Relaxed crystal structures

CuInSe2 (Pmc21), relaxed in r2SCAN+rVV10:
{"group": "Pmc2_1", "cell": {"a": 4.088, "b": 7.045, "c": 6.726}, "sites": [["Cu", "2a", 0, 0.1697, 0], ["In", "2b", 0.5, 0.6674, -0.0018], ["Se", "2a", 0, 0.1462, 0.3571], ["Se", "2b", 0.5, 0.6867, 0.3864]]}

CuInSe2 (Cmmm), relaxed in r2SCAN+rVV10:
{"group": "Cmmm", "cell": {"a": 10.238, "b": 9.629, "c": 4.134}, "sites": [["In", "4g", 0.1731, 0, 0], ["Cu", "4j", 0, 0.3235, 0.5], ["Se", "4i", 0, 0.2028, 0], ["Se", "4h", 0.3266, 0, 0.5]]}

CuInSe2 (P2/m), relaxed in r2SCAN+rVV10:
{"group": "P2/m", "cell": {"a": 7.122, "b": 4.103, "c": 6.692, "beta": 93.11}, "sites": [["In", "2m", 0.7939, 0, 0.1356], ["Cu", "2n", 0.2777, 0.5, 0.3811], ["Se", "2m", 0.1545, 0, 0.2515], ["Se", "2n", 0.6175, 0.5, 0.2717]]}

CuInSe2 (Pbam), relaxed in r2SCAN+rVV10:
{"group": "Pbam", "cell": {"a": 14.131, "b": 6.723, "c": 4.113}, "sites": [["Cu", "4g", 0.0989, 0.8907, 0], ["In", "4h", 0.1634, 0.3726, 0.5], ["Se", "4g", 0.0698, 0.2407, 0], ["Se", "4h", 0.1597, 0.7629, 0.5]]}

CuInSe2 (Pna21), relaxed in r2SCAN+rVV10:
{"group": "Pna2_1", "cell": {"a": 7.065, "b": 8.15, "c": 6.728}, "sites": [["In", "4a", 0.0843, 0.1244, 0], ["Cu", "4a", 0.0851, 0.6248, 0.002], ["Se", "4a", 0.0926, 0.1407, 0.3883], ["Se", "4a", 0.0722, 0.6099, 0.3588]]}

CuInSe2 (Pbam), relaxed in r2SCAN+rVV10:
{"group": "Pbam", "cell": {"a": 42.298, "b": 6.729, "c": 4.097}, "sites": [["Cu", "4g", 0.0325, 0.8889, 0], ["Cu", "4g", 0.1384, 0.3761, 0], ["Cu", "4g", 0.1953, 0.8766, 0], ["In", "4h", 0.0553, 0.3712, 0.5], ["In", "4h", 0.1119, 0.875, 0.5], ["In", "4h", 0.222, 0.3746, 0.5], ["Se", "4g", 0.0238, 0.2395, 0], ["Se", "4g", 0.1427, 0.7331, 0], ["Se", "4g", 0.1911, 0.2334, 0], ["Se", "4h", 0.053, 0.761, 0.5], ["Se", "4h", 0.1145, 0.263, 0.5], ["Se", "4h", 0.219, 0.7629, 0.5]]}
